Relaxed structures from a DFT study of interstitial H in amorphous In-Ga-Zn oxide (In:Ga:Zn = 2:3:1)

They can include metastable forms and reference structures, such as a clean host or a free molecule. Learned potentials proposed many of the starting structures, and made any amorphous part.

A periodic cell (Ga36HIn24O102Zn12, charge +1), relaxed in r2SCAN:
175
Lattice="12.983 0 0 0 12.983 0 0 0 12.983" pbc="T T T"
O 8.559 10.257 0.013
Ga 9.06 4.355 0.1
O 2.21 7.07 0.074
O 2.988 11.962 0.148
Ga 4.723 12.719 0.062
O 0.224 4.279 0.175
In 2.125 10.006 0.321
O 5.256 9.456 0.519
Ga 9.775 9.047 0.586
In 7.588 0.995 0.724
Ga 6.214 5.855 0.722
Zn 6.9 10.425 0.885
O 6.295 12.299 0.866
O 0.287 12.584 0.851
Ga 4.776 2.977 1.071
Ga 12.029 5.385 1.104
O 12.652 7.174 1.243
O 8.771 2.988 1.305
Zn 1.928 3.694 1.319
O 4.173 0.973 1.447
O 11.689 2.339 1.42
In 2.113 0.12 1.652
O 11.046 9.838 1.722
O 5.961 4.384 1.792
O 6.201 7.249 1.842
O 9.32 0.186 1.869
O 9.095 8.067 2.003
O 2.969 9.105 2.026
O 0.599 10.054 1.964
Zn 12.126 11.524 2.013
Ga 10.106 1.862 2.085
In 1.961 6.997 2.125
Ga 4.773 8.451 2.052
O 1.524 1.971 2.331
Ga 12.294 8.602 2.439
O 3.684 3.427 2.547
O 6.782 1.651 2.622
O 1.315 5.067 2.57
Ga 12.73 1.8 2.832
O 11.411 5.184 2.826
O 7.764 10.662 2.808
Ga 5.335 0.651 2.928
O 3.836 6.827 3.011
Zn 7.599 7.147 3.075
In 7.784 3.471 3.201
O 12.162 0.114 3.336
Ga 9.026 11.991 3.257
Ga 9.499 9.202 3.43
O 2.367 11.92 3.406
Ga 1.73 10.058 3.483
In 4.684 4.918 3.606
O 8.411 5.444 3.589
O 0.823 8.038 3.565
Ga 12.945 4.618 3.705
O 5.451 9.036 3.712
O 5.19 11.97 3.718
O 9.675 2.427 3.787
Zn 2.587 2.448 4.036
O 11.129 8.216 3.991
Ga 6.341 10.584 3.984
O 10.17 10.793 4.066
In 10.204 6.276 4.205
O 12.82 2.936 4.277
O 4.22 1.206 4.376
O 8.403 8.175 4.605
O 6.376 3.763 4.703
O 0.292 10.693 4.729
Ga 3.585 12.415 4.7
O 8.456 12.959 4.724
In 4.138 7.892 4.972
O 2.681 9.412 4.96
O 5.468 6.224 5.097
Ga 9.738 1.254 5.191
O 3.558 3.862 5.25
O 0.095 5.714 5.18
In 0.046 12.767 5.236
Ga 0.916 7.37 5.266
Zn 11.58 9.891 5.317
O 1.656 1.143 5.415
O 6.912 10.662 5.745
O 2.544 6.733 5.84
In 5.193 2.385 5.942
O 11.134 0.399 6.05
O 10.627 5.344 6.003
Ga 6.614 5.14 6.056
Ga 7.507 12.331 6.232
In 7.183 8.502 6.268
O 8.95 2.392 6.405
O 0.084 8.53 6.433
O 3.498 11.736 6.384
Ga 2.806 5.016 6.489
O 6.498 0.858 6.61
In 1.63 10.203 6.593
Ga 12.603 4.762 6.691
Ga 9.936 3.855 6.817
O 5.116 8.598 6.754
O 7.566 6.502 6.907
Ga 1.785 2.095 7.009
O 1.369 3.933 7
O 10.684 10.514 6.976
O 0.487 11.806 7.151
O 3.637 1.756 7.323
O 11.637 3.34 7.326
O 6.08 3.805 7.275
Ga 10.632 12.297 7.504
O 8.762 12.579 7.601
Zn 4.603 10.308 7.743
Ga 3.847 12.978 7.802
O 3.682 5.536 8.016
O 12.904 6.076 8.025
O 10.504 7.834 7.974
Ga 12.335 7.841 7.992
In 7.951 1.562 8.081
O 8.926 4.536 8.132
Zn 9.25 6.404 8.053
O 7.979 9.146 8.133
O 2.754 9.279 8.142
H 6.632 6.487 8.246
Ga 9.786 9.523 8.227
O 0.812 1.484 8.441
In 4.197 7.563 8.436
O 5.331 12.028 8.361
Ga 0.711 12.595 8.809
In 11.8 2.029 8.934
O 11.656 12.892 8.924
In 5.1 4.346 8.999
O 6.008 6.483 9.035
O 2.623 12.417 9.008
O 9.666 1.979 9.346
O 12.931 8.969 9.297
O 5.216 9.318 9.419
O 6.784 1.249 9.746
Ga 7.035 9.506 9.681
In 0.348 5.198 9.826
Zn 8.773 4.075 9.916
O 10.033 10.222 9.868
Ga 6.078 12.551 9.964
In 1.893 9.129 10.088
O 4.245 2.874 10.243
O 12.252 3.566 10.314
O 6.758 4.242 10.343
O 9.228 6.181 10.279
O 3.297 7.461 10.393
O 7.289 11.216 10.358
O 0.755 11.733 10.516
O 2.132 4.631 10.603
Zn 2.931 11.941 10.85
In 7.159 6.305 10.9
In 11.819 9.786 10.932
Zn 6.051 2.512 11.037
O 12.356 6.576 10.998
O 7.017 8.369 11.137
Ga 9.726 1.655 11.174
Ga 2.721 2.949 11.236
O 4.73 12.766 11.223
O 3.229 10.024 11.425
In 9.129 11.425 11.408
Ga 10.554 6.609 11.473
In 4.913 8.696 11.549
O 11.524 1.492 11.63
O 9.195 3.335 11.604
O 1.328 1.911 11.815
In 3.266 5.83 11.836
O 0.667 9.265 11.932
In 12.67 12.781 11.927
O 8.668 0.426 11.967
Ga 12.716 2.908 12.023
O 11.134 11.399 12.05
O 10.633 8.337 12.103
O 5.232 6.403 12.194
Zn 0.369 7.418 12.415
O 7.801 5.64 12.843
O 5.984 2.144 12.885
O 3.408 3.774 12.873
O 10.546 5.453 12.976

A periodic cell (Ga36HIn24O102Zn12, charge +1), relaxed in HSE06:
175
Lattice="12.983 0 0 0 12.983 0 0 0 12.983" pbc="T T T"
Ga 4.889 0.047 0.014
O 8.532 10.334 0.018
O 0.197 4.213 0.053
Ga 9.105 4.368 0.147
O 2.136 6.908 0.083
O 3.197 12.109 0.082
O 10.57 5.479 0.151
In 2.006 10.241 0.331
O 5.31 9.389 0.535
Ga 9.762 9.146 0.595
Ga 6.172 5.778 0.732
O 0.586 12.158 0.656
In 7.653 0.993 0.76
Zn 6.869 10.482 0.906
O 6.32 12.363 0.918
Ga 4.674 2.953 1.085
Zn 1.861 3.718 1.215
Ga 12.141 5.324 1.172
O 8.782 2.945 1.302
O 12.583 7.183 1.267
O 11.71 2.344 1.538
In 2.231 0.08 1.629
O 4.21 1.071 1.556
O 5.896 4.274 1.762
O 11.022 9.864 1.763
O 9.361 0.189 1.934
O 5.997 7.093 1.931
O 2.906 9.137 1.934
O 8.993 8.168 1.977
Ga 4.694 8.459 2.04
Zn 12.191 11.48 1.967
O 1.552 1.913 2.107
Ga 10.118 1.874 2.149
In 1.887 7.033 2.107
O 0.55 9.969 2.062
O 1.046 5.108 2.38
O 3.529 3.588 2.513
Ga 12.233 8.579 2.481
O 6.834 1.631 2.661
Ga 12.849 1.765 2.812
O 11.396 5.058 2.877
O 7.665 10.71 2.852
Ga 5.367 0.665 3.004
Zn 7.528 7.204 2.996
O 3.695 6.849 3.064
In 7.76 3.474 3.176
O 12.344 0.058 3.254
O 8.377 5.458 3.283
Ga 8.969 11.981 3.284
O 2.36 11.911 3.405
Ga 9.415 9.204 3.456
Ga 1.719 10.065 3.506
In 4.664 4.967 3.563
O 0.742 7.927 3.607
O 5.357 9.067 3.694
O 9.686 2.456 3.838
Ga 12.938 4.596 3.759
O 5.114 12.049 3.846
Zn 2.536 2.564 3.961
In 10.116 6.239 4.037
O 11.031 8.18 3.974
Ga 6.222 10.625 4.01
O 10.088 10.772 4.109
O 0.316 2.9 4.224
O 4.199 1.317 4.371
O 8.278 8.188 4.577
O 6.4 3.809 4.697
O 8.422 12.969 4.74
O 0.253 10.626 4.759
Ga 3.41 12.602 4.794
In 4.082 7.887 4.975
O 2.622 9.372 4.968
O 5.386 6.227 5.079
Ga 9.7 1.244 5.208
O 3.622 3.876 5.247
In 0.044 12.673 5.224
O 12.965 5.631 5.281
Ga 0.865 7.29 5.295
Zn 11.521 9.847 5.318
O 1.762 0.932 5.392
O 6.843 10.689 5.766
In 5.216 2.4 5.949
O 10.19 5.504 5.922
O 2.499 6.678 5.851
O 11.133 0.345 5.971
Ga 6.54 5.173 6.042
Ga 7.461 12.354 6.242
In 7.14 8.551 6.272
O 3.455 11.739 6.426
O 9.023 2.393 6.457
Ga 2.952 5.016 6.515
O 0.079 8.455 6.476
O 6.542 0.922 6.63
In 1.599 10.121 6.616
O 5.08 8.591 6.749
Ga 9.948 3.916 6.764
Ga 12.889 4.669 6.838
O 7.461 6.535 6.883
Ga 1.865 1.991 6.955
O 1.552 3.849 7.012
O 10.66 10.478 6.982
O 11.676 3.371 7.142
O 0.494 11.741 7.148
O 3.669 1.691 7.314
O 6.054 3.849 7.263
Ga 10.609 12.264 7.455
Zn 9.3 6.407 7.585
O 8.761 12.593 7.57
Zn 4.603 10.321 7.69
Ga 3.806 12.935 7.874
O 3.766 5.587 8.04
O 10.522 7.813 8.006
Ga 12.345 7.774 8.041
In 8.027 1.581 8.098
O 12.948 6.009 8.123
O 7.985 9.147 8.128
O 9.077 4.593 8.18
O 2.746 9.286 8.177
O 0.77 1.42 8.294
H 6.654 6.528 8.295
Ga 9.797 9.489 8.265
O 5.333 12.039 8.354
In 4.227 7.607 8.494
In 11.783 2.031 8.765
Ga 0.664 12.548 8.79
O 11.626 12.92 8.837
In 5.194 4.405 9.03
O 6.049 6.521 9.09
O 2.583 12.482 9.142
O 9.733 1.985 9.359
O 12.952 8.856 9.362
O 5.215 9.367 9.414
O 6.866 1.275 9.731
Ga 7.036 9.507 9.678
O 10.075 10.251 9.869
Ga 6.185 12.571 9.898
Zn 8.888 4.217 9.976
In 0.304 5.22 9.994
In 1.89 9.186 10.122
O 4.3 2.921 10.207
O 12.295 3.481 10.199
O 7.368 11.225 10.286
O 6.819 4.257 10.377
O 3.331 7.523 10.449
O 0.527 11.568 10.397
O 9.226 6.178 10.496
O 2.153 4.648 10.573
In 11.85 9.831 10.923
Zn 3.159 11.969 10.896
Zn 6.095 2.519 11.029
In 7.187 6.334 10.97
O 12.316 6.575 11.107
O 6.971 8.397 11.146
Ga 9.787 1.687 11.186
Ga 2.76 2.957 11.166
O 4.898 12.805 11.178
In 9.147 11.452 11.408
O 3.202 10.073 11.466
O 9.31 3.371 11.634
Ga 10.538 6.646 11.642
In 4.893 8.745 11.568
O 11.563 1.444 11.728
O 1.376 1.87 11.667
In 3.281 5.835 11.817
Ga 12.772 2.843 11.899
In 12.689 12.721 11.886
O 8.709 0.463 11.977
O 0.674 9.293 11.97
O 10.636 8.407 12.144
O 11.122 11.405 12.097
O 5.239 6.346 12.195
Zn 0.35 7.476 12.472
O 3.402 3.73 12.826
O 5.867 1.966 12.857
O 7.78 5.596 12.917

A periodic cell (Ga36In24O102Zn12), relaxed in r2SCAN:
174
Lattice="12.983 0 0 0 12.983 0 0 0 12.983" pbc="T T T"
Ga 4.879 0.025 0.013
O 2.141 6.922 0.047
O 8.539 10.341 0.008
O 3.171 12.121 0.047
O 0.162 4.241 0.056
Ga 9.098 4.386 0.129
O 10.537 5.542 0.062
In 1.995 10.226 0.315
Ga 9.754 9.101 0.529
O 5.322 9.373 0.562
Ga 6.176 5.773 0.741
O 0.562 12.184 0.655
In 7.629 0.984 0.762
Zn 6.88 10.46 0.907
O 6.298 12.337 0.951
Ga 4.665 2.942 1.106
Ga 12.091 5.385 1.117
Zn 1.851 3.724 1.206
O 12.595 7.213 1.206
O 8.763 2.967 1.29
O 11.695 2.314 1.434
In 2.211 0.093 1.624
O 4.197 1.049 1.572
O 11.005 9.845 1.712
O 5.924 4.254 1.761
O 9.354 0.183 1.894
O 9.004 8.14 1.93
O 2.919 9.137 1.941
Zn 12.152 11.486 1.932
O 6.037 7.072 1.968
O 0.544 9.998 2.024
O 1.536 1.939 2.128
Ga 10.11 1.873 2.101
In 1.917 7.033 2.079
Ga 4.715 8.436 2.069
O 1.078 5.12 2.341
Ga 12.25 8.586 2.44
O 3.541 3.586 2.532
O 6.83 1.622 2.668
Ga 12.802 1.782 2.775
O 11.369 5.139 2.826
O 7.704 10.692 2.841
Ga 5.372 0.638 3.01
Zn 7.578 7.185 3.01
O 3.719 6.853 3.089
O 12.301 0.066 3.217
In 7.76 3.47 3.2
Ga 8.991 11.994 3.275
O 8.402 5.448 3.415
Ga 9.464 9.229 3.379
O 2.368 11.903 3.388
Ga 1.721 10.04 3.487
In 4.678 4.961 3.62
O 0.782 7.989 3.565
Ga 12.918 4.631 3.683
O 5.396 9.047 3.715
O 9.701 2.449 3.797
O 5.148 12.023 3.874
Zn 2.502 2.555 3.976
O 11.074 8.207 3.957
Ga 6.275 10.599 4.027
O 10.149 10.799 4.059
O 0.179 2.923 4.19
In 10.133 6.275 4.167
O 4.179 1.3 4.36
O 8.373 8.189 4.538
O 6.358 3.8 4.704
O 0.272 10.646 4.734
O 8.414 12.977 4.725
Ga 3.424 12.578 4.773
In 4.128 7.89 5.026
O 2.634 9.364 4.965
Ga 9.689 1.267 5.197
O 0.212 5.658 5.166
O 5.433 6.222 5.154
In 0.019 12.695 5.198
O 3.545 3.877 5.262
Ga 0.942 7.361 5.267
Zn 11.552 9.838 5.306
O 1.71 0.997 5.372
O 6.917 10.639 5.772
O 10.713 5.295 5.88
O 2.542 6.745 5.918
O 11.108 0.363 5.972
In 5.155 2.414 5.955
Ga 6.611 5.155 6.109
Ga 7.45 12.34 6.231
In 7.205 8.442 6.272
O 8.933 2.455 6.375
O 0.049 8.495 6.423
O 3.406 11.745 6.408
Ga 2.794 5.007 6.524
O 6.473 0.885 6.589
In 1.621 10.161 6.613
Ga 12.624 4.722 6.655
O 7.763 6.453 6.69
Ga 9.931 3.924 6.786
O 5.145 8.575 6.791
O 10.626 10.49 6.937
Ga 1.785 2.037 6.961
O 1.368 3.867 6.98
O 0.46 11.759 7.138
O 11.625 3.281 7.196
O 3.609 1.699 7.317
O 6.126 3.774 7.299
Ga 10.575 12.275 7.452
O 8.733 12.636 7.561
Zn 4.607 10.26 7.765
Ga 3.785 12.932 7.854
In 7.928 1.654 8.034
O 3.659 5.491 8.046
O 12.893 6.025 7.998
O 10.495 7.801 8.006
Ga 12.322 7.79 7.99
O 9.012 4.559 8.173
Zn 9.089 6.466 8.175
O 8.001 9.041 8.17
O 2.783 9.29 8.154
Ga 9.798 9.495 8.24
O 5.308 12.001 8.328
O 0.773 1.414 8.357
In 4.291 7.495 8.506
In 11.759 2.011 8.822
Ga 0.654 12.542 8.79
O 11.591 12.898 8.853
In 5.188 4.407 9.039
O 2.583 12.441 9.138
O 5.917 6.392 9.207
O 9.65 1.999 9.342
O 12.959 8.887 9.294
O 5.223 9.327 9.472
O 6.822 1.238 9.693
Ga 7.049 9.441 9.714
In 0.324 5.201 9.826
O 10.097 10.299 9.824
Ga 6.189 12.519 9.865
Zn 8.815 4.079 9.955
In 1.906 9.15 10.093
O 4.261 2.873 10.21
O 12.244 3.525 10.197
O 9.19 6.212 10.322
O 7.385 11.187 10.255
O 6.846 4.127 10.411
O 3.274 7.484 10.428
O 0.518 11.558 10.393
O 2.101 4.587 10.581
In 7.103 6.279 10.912
In 11.88 9.885 10.879
Zn 3.176 11.923 10.881
Zn 6.038 2.436 11.015
O 12.322 6.554 11
Ga 9.737 1.672 11.166
Ga 2.715 2.9 11.166
O 7.014 8.365 11.205
O 4.921 12.75 11.173
In 9.159 11.457 11.386
Ga 10.531 6.653 11.502
O 3.213 10.039 11.475
O 11.528 1.456 11.639
O 9.39 3.389 11.635
In 4.896 8.679 11.594
O 1.293 1.849 11.69
In 3.261 5.795 11.78
Ga 12.7 2.892 11.897
O 0.664 9.271 11.941
In 12.719 12.782 11.871
O 8.649 0.463 11.958
O 10.616 8.409 12.045
O 11.135 11.444 12.095
O 5.192 6.363 12.252
Zn 0.356 7.431 12.387
O 3.373 3.684 12.829
O 5.832 1.929 12.858
O 7.768 5.603 12.868

A periodic cell (Ga36In24O102Zn12), relaxed in r2SCAN:
174
Lattice="12.983 0 0 0 12.983 0 0 0 12.983" pbc="T T T"
O 0.108 4.207 0.046
O 4.796 5.281 0.037
O 2.885 11.707 0.03
Ga 8.958 4.378 0.081
In 2.045 9.765 0.238
Ga 4.81 12.115 0.26
O 6.597 12.375 0.548
Ga 4.761 3.432 0.61
Ga 9.898 8.949 0.58
O 5.325 10.094 0.566
In 7.586 1.15 0.824
Ga 6.253 5.974 0.95
O 0.272 12.612 0.872
Ga 11.976 5.349 0.998
Zn 7.237 10.64 1.042
Zn 1.687 3.443 1.105
O 12.662 7.1 1.126
O 4.225 0.478 1.425
O 8.811 3.057 1.367
O 11.721 2.276 1.47
O 11.266 9.765 1.561
In 2.184 12.952 1.595
O 3.111 8.791 1.74
O 6.256 7.585 1.765
O 9.334 0.216 1.942
Ga 4.919 8.804 1.922
In 2.135 6.836 1.97
O 9.212 7.988 1.991
O 0.743 9.981 2.006
Zn 12.16 11.466 1.99
Ga 10.121 1.905 2.142
O 1.651 1.839 2.327
O 4.375 3.118 2.385
O 1.507 4.883 2.37
O 6.455 4.925 2.416
Ga 12.358 8.482 2.404
Ga 5.067 1.342 2.828
O 6.848 1.7 2.778
Ga 12.819 1.679 2.781
O 11.584 5.143 2.784
O 7.799 10.637 2.924
O 3.746 6.563 3.265
Ga 9.079 11.998 3.315
O 12.25 0.041 3.395
In 7.796 3.508 3.413
O 0.83 7.745 3.431
Ga 9.364 9.109 3.441
O 2.489 11.834 3.413
Zn 7.238 6.775 3.504
Ga 0.182 4.642 3.611
Ga 1.658 10.157 3.587
In 4.727 4.775 3.668
O 5.25 9.257 3.691
O 5.399 12.202 3.809
O 9.72 2.435 3.855
O 10.221 10.693 3.931
O 8.558 5.368 3.968
O 11.145 8.211 3.968
In 10.344 6.266 4.092
Ga 6.322 10.687 4.08
Zn 2.228 2.393 4.249
O 0.152 2.922 4.155
O 4.028 1.281 4.413
O 8.273 8.144 4.618
Ga 3.779 12.388 4.636
O 0.281 10.72 4.789
O 8.517 12.882 4.824
In 4.173 7.842 4.91
O 2.487 9.19 4.935
O 6.24 3.79 4.956
O 5.829 6.417 5.024
O 3.41 3.841 5.126
O 0.575 5.564 5.163
Ga 1.101 7.412 5.222
Ga 9.695 1.267 5.259
Zn 11.546 9.852 5.269
In 12.973 12.783 5.365
O 1.527 1.164 5.664
O 10.958 5.252 5.791
O 6.893 10.596 5.839
In 5.146 2.296 6.006
O 11.089 0.418 6.108
O 2.643 6.84 6.151
In 7.092 8.323 6.311
O 0.078 8.496 6.347
O 3.468 11.709 6.331
Ga 7.49 12.275 6.298
O 8.932 2.486 6.401
Ga 2.817 5.022 6.406
Ga 6.329 5.142 6.421
O 6.448 0.779 6.61
Ga 12.692 4.745 6.615
In 1.602 10.187 6.624
Ga 10.07 3.9 6.674
O 5.031 8.521 6.752
O 10.645 10.577 6.915
O 11.764 3.209 7.105
Ga 1.788 2.113 7.22
O 0.482 11.784 7.231
O 1.521 3.986 7.256
O 7.291 6.453 7.338
O 3.638 1.706 7.414
O 6.248 3.471 7.524
O 4.381 5.393 7.467
Ga 10.543 12.331 7.557
Zn 4.62 10.219 7.713
O 8.695 12.639 7.677
Ga 3.795 12.882 7.814
O 12.869 6.073 7.921
O 10.455 7.841 7.859
Ga 12.281 7.803 7.889
In 7.786 1.712 8.038
O 9.338 4.661 8.105
O 8.042 9.074 8.073
O 2.774 9.343 8.149
Zn 9.09 6.519 8.187
Ga 9.837 9.545 8.18
In 4.058 7.415 8.403
O 5.296 11.936 8.358
O 0.8 1.483 8.607
In 11.74 2.09 8.863
Ga 0.665 12.595 8.879
O 11.607 12.943 8.927
In 5.015 4.16 9.101
O 2.608 12.436 9.11
O 12.766 9.04 9.163
O 9.565 2.058 9.291
O 5.282 9.142 9.323
Ga 7.146 9.27 9.616
In 0.639 5.343 9.686
O 2.332 6.979 9.732
O 6.783 1.077 9.798
Zn 8.86 4.098 9.806
O 9.973 10.28 9.827
In 1.713 8.981 9.958
Ga 6.091 12.39 9.954
O 12.336 3.725 10.063
O 4.953 6.174 10.091
O 6.86 4.174 10.201
O 4.308 2.603 10.297
O 9.081 6.265 10.278
O 7.223 10.97 10.419
O 2.279 4.421 10.538
O 0.665 11.681 10.547
In 6.998 6.195 10.878
O 12.312 6.481 10.875
In 11.784 9.89 10.892
Zn 2.8 11.758 10.906
Zn 6.208 2.429 11.036
Ga 9.65 1.695 11.118
Ga 2.671 2.7 11.141
O 6.907 8.277 11.181
O 3.155 9.66 11.326
O 4.844 11.95 11.301
Ga 10.53 6.601 11.38
In 5.223 9.678 11.438
In 9.098 11.468 11.438
O 11.463 1.59 11.47
In 3.364 5.948 11.498
O 1.128 1.769 11.591
O 9.182 3.399 11.569
Ga 12.673 2.999 11.717
O 0.575 9.186 11.846
In 12.666 12.919 11.934
O 8.667 0.476 11.994
O 10.654 8.329 11.998
O 11.121 11.519 11.998
Zn 0.316 7.307 12.285
O 7.647 5.641 12.807
O 2.178 6.936 12.836
O 6.189 2.506 12.916
O 3.117 3.105 12.881
O 10.44 5.506 12.953
O 8.67 10.148 12.956

A periodic cell (Ga36HIn24O102Zn12, charge +1), relaxed in r2SCAN:
175
Lattice="12.983 0 0 0 12.983 0 0 0 12.983" pbc="T T T"
O 10.442 5.467 0.028
O 2.885 11.63 0.017
O 0.2 4.27 0.1
Ga 8.937 4.368 0.108
Ga 4.818 12.092 0.114
In 2.067 9.704 0.228
O 5.346 9.978 0.512
O 6.606 12.305 0.486
Ga 9.876 8.936 0.616
In 7.615 1.067 0.786
Ga 4.993 3.321 0.825
Ga 6.231 6.244 0.834
O 0.229 12.632 0.904
Zn 1.875 3.47 1.028
Ga 11.993 5.335 1.018
Zn 7.217 10.576 1.013
O 12.669 7.089 1.135
O 4.247 0.428 1.336
O 11.664 2.317 1.41
O 8.752 3.049 1.382
In 2.201 12.934 1.507
O 11.233 9.752 1.609
O 5.814 4.749 1.789
O 3.111 8.805 1.821
O 9.334 0.228 1.952
In 2.143 6.849 1.99
O 6.296 7.624 1.983
O 9.188 7.988 2.046
Ga 4.92 8.853 1.983
O 0.726 9.944 1.986
Zn 12.159 11.446 2.046
Ga 10.099 1.929 2.149
O 1.653 1.835 2.201
O 4.187 2.849 2.406
O 1.705 4.843 2.443
Ga 12.363 8.463 2.407
Ga 12.825 1.667 2.644
O 6.78 1.71 2.71
O 11.665 5.136 2.814
Ga 5.056 1.115 2.856
O 7.812 10.655 2.902
Ga 9.104 11.992 3.312
O 12.208 0.079 3.365
In 7.734 3.463 3.367
O 3.758 6.573 3.357
O 0.827 7.702 3.439
O 2.486 11.823 3.356
In 4.439 4.638 3.489
O 8.442 5.401 3.532
Zn 7.29 6.979 3.54
Ga 9.466 9.109 3.483
Ga 1.667 10.146 3.549
Ga 0.28 4.62 3.603
O 5.222 9.351 3.742
O 5.364 12.249 3.738
O 9.665 2.474 3.853
In 10.281 6.219 3.997
O 11.167 8.169 3.968
O 10.255 10.717 3.965
Ga 6.345 10.765 4.036
O 0.168 2.88 4.065
Zn 2.189 2.302 4.196
O 3.992 1.228 4.451
Ga 3.729 12.352 4.621
O 8.417 8.146 4.728
O 0.291 10.747 4.746
O 6.087 3.913 4.769
O 8.509 12.903 4.795
O 2.456 9.175 4.931
In 4.185 7.888 4.951
O 3.3 3.796 5.087
O 6.019 6.657 5.117
Ga 9.688 1.281 5.245
O 0.632 5.541 5.19
Ga 1.1 7.457 5.235
Zn 11.588 9.855 5.308
In 12.948 12.813 5.324
O 1.501 1.168 5.691
O 10.884 5.236 5.732
O 6.902 10.647 5.788
In 5.125 2.302 5.959
O 11.087 0.458 6.1
O 2.619 6.877 6.22
Ga 2.704 5.019 6.319
Ga 6.125 5.175 6.32
In 7.054 8.445 6.28
O 0.055 8.536 6.341
O 3.43 11.69 6.291
Ga 7.504 12.305 6.295
O 8.915 2.493 6.39
O 6.463 0.817 6.576
Ga 12.651 4.774 6.611
In 1.618 10.263 6.603
Ga 10.041 3.904 6.699
O 4.999 8.573 6.813
O 10.627 10.595 6.915
Ga 1.796 2.123 7.238
O 11.733 3.267 7.168
O 0.397 11.789 7.205
O 1.486 3.994 7.281
O 4.363 5.357 7.281
O 3.648 1.711 7.411
O 6.234 3.528 7.388
O 7.17 6.465 7.497
Ga 10.581 12.351 7.547
O 8.724 12.662 7.656
O 10.433 7.888 7.838
Ga 3.796 12.874 7.759
O 12.797 6.098 7.921
Ga 12.268 7.853 7.887
Zn 4.561 10.205 7.929
In 7.837 1.694 8.035
O 9.178 4.68 8.051
O 7.961 9.131 8.059
O 2.72 9.345 8.144
H 6.568 6.63 8.239
Ga 9.76 9.582 8.152
Zn 9.25 6.514 8.326
In 3.88 7.395 8.296
O 5.304 11.95 8.333
O 0.847 1.475 8.652
In 11.806 2.105 8.909
Ga 0.669 12.582 8.86
O 11.618 12.95 8.943
In 5.009 4.16 9.01
O 2.593 12.277 8.97
O 12.742 9.068 9.173
O 9.639 2.106 9.315
O 5.252 9.097 9.447
Ga 7.094 9.435 9.639
In 0.654 5.374 9.668
O 2.269 7.041 9.742
O 6.826 1.119 9.756
Zn 8.847 4.081 9.815
O 4.958 6.181 9.805
O 9.9 10.209 9.839
In 1.694 9.069 9.985
Ga 6.028 12.462 9.966
O 12.472 3.702 10.131
O 6.846 4.21 10.177
O 4.376 2.631 10.273
O 9.121 6.171 10.314
O 2.393 4.507 10.399
O 7.239 11.122 10.375
O 0.763 11.787 10.586
In 6.958 6.21 10.892
O 12.309 6.479 10.883
In 11.676 9.737 10.905
Zn 2.852 11.822 10.868
Zn 6.241 2.45 10.999
Ga 9.767 1.722 11.147
O 7.143 8.279 11.083
Ga 2.881 2.942 11.254
O 4.713 12.384 11.254
Ga 10.54 6.528 11.435
O 3.207 9.6 11.354
In 9.059 11.462 11.427
O 11.626 1.583 11.455
In 3.384 6.036 11.451
O 9.21 3.396 11.594
In 5.153 8.898 11.627
Ga 12.831 3.003 11.797
O 0.545 9.201 11.842
O 8.792 0.489 12.012
O 1.466 2.045 11.988
O 11.085 11.406 11.983
In 12.588 12.786 11.971
O 10.629 8.25 12.064
Zn 0.325 7.3 12.291
O 5.125 6.841 12.424
O 3.518 3.92 12.815
O 7.634 5.631 12.824
O 6.238 2.414 12.873
O 2.179 6.978 12.859
O 8.674 10.124 12.95
